Relaxed structures from a DFT study of atomic F adsorbed on bare Pt(111)

They can include metastable forms and reference structures, such as a clean host or a free molecule. Learned potentials proposed many of the starting structures, and made any amorphous part.

A slab (FPt64), relaxed in r2SCAN+rVV10 with the first 32 atoms held:
65
Lattice="11.1024 0 0 -5.5512 9.615 0 0 0 24" pbc="T T F"
Pt 0 1.603 5
Pt 2.776 1.603 5
Pt 5.551 1.603 5
Pt 8.327 1.603 5
Pt -1.388 4.006 5
Pt 1.388 4.006 5
Pt 4.163 4.006 5
Pt 6.939 4.006 5
Pt -2.776 6.41 5
Pt 0 6.41 5
Pt 2.776 6.41 5
Pt 5.551 6.41 5
Pt -4.163 8.814 5
Pt -1.388 8.814 5
Pt 1.388 8.814 5
Pt 4.163 8.814 5
Pt 1.388 0.801 7.266
Pt 4.163 0.801 7.266
Pt 6.939 0.801 7.266
Pt 9.715 0.801 7.266
Pt 0 3.205 7.266
Pt 2.776 3.205 7.266
Pt 5.551 3.205 7.266
Pt 8.327 3.205 7.266
Pt -1.388 5.609 7.266
Pt 1.388 5.609 7.266
Pt 4.163 5.609 7.266
Pt 6.939 5.609 7.266
Pt -2.776 8.012 7.266
Pt 0 8.012 7.266
Pt 2.776 8.012 7.266
Pt 5.551 8.012 7.266
Pt -0.003 0.007 9.509
Pt 2.769 0.006 9.502
Pt 5.547 0.009 9.506
Pt 8.327 0.006 9.501
Pt -1.389 2.409 9.502
Pt 1.382 2.408 9.501
Pt 4.159 2.41 9.508
Pt 6.937 2.41 9.507
Pt -0.004 4.825 9.536
Pt 2.774 4.813 9.506
Pt 5.548 4.816 9.507
Pt 8.322 4.814 9.506
Pt -4.167 7.221 9.502
Pt -1.381 7.213 9.538
Pt 1.375 7.214 9.537
Pt 4.161 7.221 9.502
Pt -0.008 1.614 11.791
Pt 2.768 1.619 11.792
Pt 5.543 1.624 11.79
Pt 8.318 1.62 11.792
Pt -1.409 3.999 11.776
Pt 1.391 3.998 11.774
Pt 4.16 4.021 11.789
Pt 6.926 4.02 11.79
Pt -2.81 6.428 11.776
Pt 2.794 6.428 11.773
Pt 5.543 6.426 11.792
Pt -4.176 8.833 11.791
Pt 4.159 8.833 11.791
Pt -1.41 8.853 11.776
Pt 1.393 8.853 11.774
Pt -0.01 6.426 11.856
F 0.01 6.425 13.804

A slab (FPt64), relaxed in rev-vdW-DF2 with the first 32 atoms held:
65
Lattice="11.1835 0 0 -5.5917 9.6852 0 0 0 24.1752" pbc="T T F"
Pt 0 1.615 5.037
Pt 2.796 1.615 5.037
Pt 5.591 1.615 5.037
Pt 8.388 1.615 5.037
Pt -1.398 4.035 5.037
Pt 1.398 4.035 5.037
Pt 4.193 4.035 5.037
Pt 6.99 4.035 5.037
Pt -2.796 6.457 5.037
Pt 0 6.457 5.037
Pt 2.796 6.457 5.037
Pt 5.592 6.457 5.037
Pt -4.193 8.878 5.037
Pt -1.398 8.878 5.037
Pt 1.398 8.878 5.037
Pt 4.193 8.878 5.037
Pt 1.398 0.807 7.319
Pt 4.193 0.807 7.319
Pt 6.99 0.807 7.319
Pt 9.786 0.807 7.319
Pt 0 3.228 7.319
Pt 2.796 3.228 7.319
Pt 5.592 3.228 7.319
Pt 8.388 3.228 7.319
Pt -1.398 5.65 7.319
Pt 1.398 5.65 7.319
Pt 4.193 5.65 7.319
Pt 6.99 5.65 7.319
Pt -2.796 8.07 7.319
Pt 0 8.07 7.319
Pt 2.796 8.07 7.319
Pt 5.592 8.07 7.319
Pt 2.796 0 9.578
Pt 5.588 -0.001 9.57
Pt 8.388 0.002 9.574
Pt -1.397 2.421 9.576
Pt 1.4 2.419 9.57
Pt 4.191 2.419 9.57
Pt 6.989 2.421 9.576
Pt -2.796 4.844 9.576
Pt -0.001 4.842 9.574
Pt 5.593 4.842 9.574
Pt 2.796 4.854 9.605
Pt -4.193 7.267 9.571
Pt -1.399 7.267 9.57
Pt 1.407 7.259 9.603
Pt 4.185 7.258 9.604
Pt -5.588 9.684 9.57
Pt 0 1.614 11.874
Pt 2.796 1.609 11.874
Pt 5.593 1.614 11.874
Pt 8.388 1.62 11.873
Pt -1.402 4.033 11.873
Pt 1.385 4.011 11.857
Pt 4.208 4.011 11.857
Pt 6.994 4.033 11.873
Pt -2.795 6.456 11.874
Pt -0.027 6.457 11.856
Pt 2.796 6.456 11.935
Pt 5.62 6.457 11.857
Pt -4.19 8.881 11.874
Pt -1.402 8.881 11.874
Pt 1.384 8.901 11.856
Pt 4.208 8.902 11.857
F 2.796 6.457 13.904

A slab (FPt64), relaxed in vdW-DF2 with the first 32 atoms held:
65
Lattice="11.6431 0 0 -5.8215 10.0832 0 0 0 25.1688" pbc="T T F"
Pt 0 1.681 5.244
Pt 2.911 1.681 5.244
Pt 5.821 1.681 5.244
Pt 8.732 1.681 5.244
Pt -1.456 4.201 5.244
Pt 1.456 4.201 5.244
Pt 4.366 4.201 5.244
Pt 7.277 4.201 5.244
Pt -2.911 6.722 5.244
Pt 0 6.722 5.244
Pt 2.911 6.722 5.244
Pt 5.821 6.722 5.244
Pt -4.366 9.243 5.244
Pt -1.456 9.243 5.244
Pt 1.456 9.243 5.244
Pt 4.366 9.243 5.244
Pt 1.456 0.84 7.62
Pt 4.366 0.84 7.62
Pt 7.277 0.84 7.62
Pt 10.188 0.84 7.62
Pt 0 3.361 7.62
Pt 2.911 3.361 7.62
Pt 5.821 3.361 7.62
Pt 8.732 3.361 7.62
Pt -1.456 5.882 7.62
Pt 1.456 5.882 7.62
Pt 4.366 5.882 7.62
Pt 7.277 5.882 7.62
Pt -2.911 8.402 7.62
Pt 0 8.402 7.62
Pt 2.911 8.402 7.62
Pt 5.821 8.402 7.62
Pt 2.911 0 9.971
Pt 8.732 0 9.965
Pt -1.453 2.52 9.967
Pt 1.46 2.519 9.959
Pt 4.362 2.519 9.959
Pt 7.275 2.52 9.967
Pt -2.911 5.044 9.967
Pt 0 5.042 9.965
Pt 5.822 5.041 9.965
Pt 2.911 5.06 10.01
Pt -4.367 7.567 9.959
Pt -1.455 7.567 9.959
Pt 1.471 7.553 10.009
Pt 4.351 7.553 10.01
Pt -5.818 10.08 9.959
Pt -0.004 10.08 9.959
Pt 1.434 4.16 12.346
Pt 4.388 4.16 12.346
Pt -0.046 6.724 12.346
Pt 5.868 6.724 12.346
Pt 1.431 9.282 12.346
Pt 4.391 9.282 12.346
Pt 0 1.681 12.372
Pt 2.911 1.671 12.373
Pt 5.822 1.68 12.372
Pt 8.732 1.69 12.369
Pt -1.463 4.197 12.369
Pt 7.285 4.197 12.369
Pt -2.91 6.722 12.372
Pt 2.911 6.721 12.445
Pt -4.358 9.248 12.374
Pt -1.463 9.248 12.374
F 2.91 6.723 14.455

A slab (FPt64), relaxed in RPBE with the first 32 atoms held:
65
Lattice="11.2922 0 0 -5.6461 9.7794 0 0 0 24.4104" pbc="T T F"
Pt 0 1.63 5.085
Pt 2.824 1.63 5.085
Pt 5.646 1.63 5.085
Pt 8.469 1.63 5.085
Pt -1.412 4.074 5.085
Pt 1.412 4.074 5.085
Pt 4.234 4.074 5.085
Pt 7.058 4.074 5.085
Pt -2.824 6.52 5.085
Pt 0 6.52 5.085
Pt 2.823 6.52 5.085
Pt 5.646 6.52 5.085
Pt -4.234 8.965 5.085
Pt -1.412 8.965 5.085
Pt 1.412 8.965 5.085
Pt 4.234 8.965 5.085
Pt 1.412 0.815 7.39
Pt 4.234 0.815 7.39
Pt 7.058 0.815 7.39
Pt 9.881 0.815 7.39
Pt 0 3.26 7.39
Pt 2.823 3.26 7.39
Pt 5.646 3.26 7.39
Pt 8.469 3.26 7.39
Pt -1.412 5.705 7.39
Pt 1.412 5.705 7.39
Pt 4.234 5.705 7.39
Pt 7.058 5.705 7.39
Pt -2.824 8.149 7.39
Pt 0 8.149 7.39
Pt 2.823 8.149 7.39
Pt 5.646 8.149 7.39
Pt 2.823 0 9.668
Pt 8.469 0.002 9.664
Pt -1.41 2.444 9.666
Pt 1.415 2.443 9.66
Pt 4.232 2.443 9.66
Pt 7.056 2.444 9.666
Pt -2.823 4.891 9.667
Pt -0.001 4.889 9.664
Pt 2.823 4.904 9.702
Pt 5.648 4.889 9.664
Pt -4.234 7.338 9.661
Pt -1.412 7.338 9.66
Pt 1.424 7.327 9.701
Pt 4.222 7.327 9.701
Pt -5.643 9.778 9.66
Pt -0.003 9.778 9.66
Pt 0 1.63 11.988
Pt 2.823 1.624 11.988
Pt 5.647 1.63 11.988
Pt 8.469 1.637 11.987
Pt 1.396 4.046 11.968
Pt 4.251 4.046 11.968
Pt -1.417 4.072 11.987
Pt 7.063 4.072 11.987
Pt -2.823 6.519 11.988
Pt -0.032 6.521 11.968
Pt 5.679 6.521 11.968
Pt -4.229 8.968 11.989
Pt -1.416 8.968 11.989
Pt 1.395 8.992 11.968
Pt 4.251 8.992 11.968
Pt 2.823 6.519 12.074
F 2.823 6.52 14.06
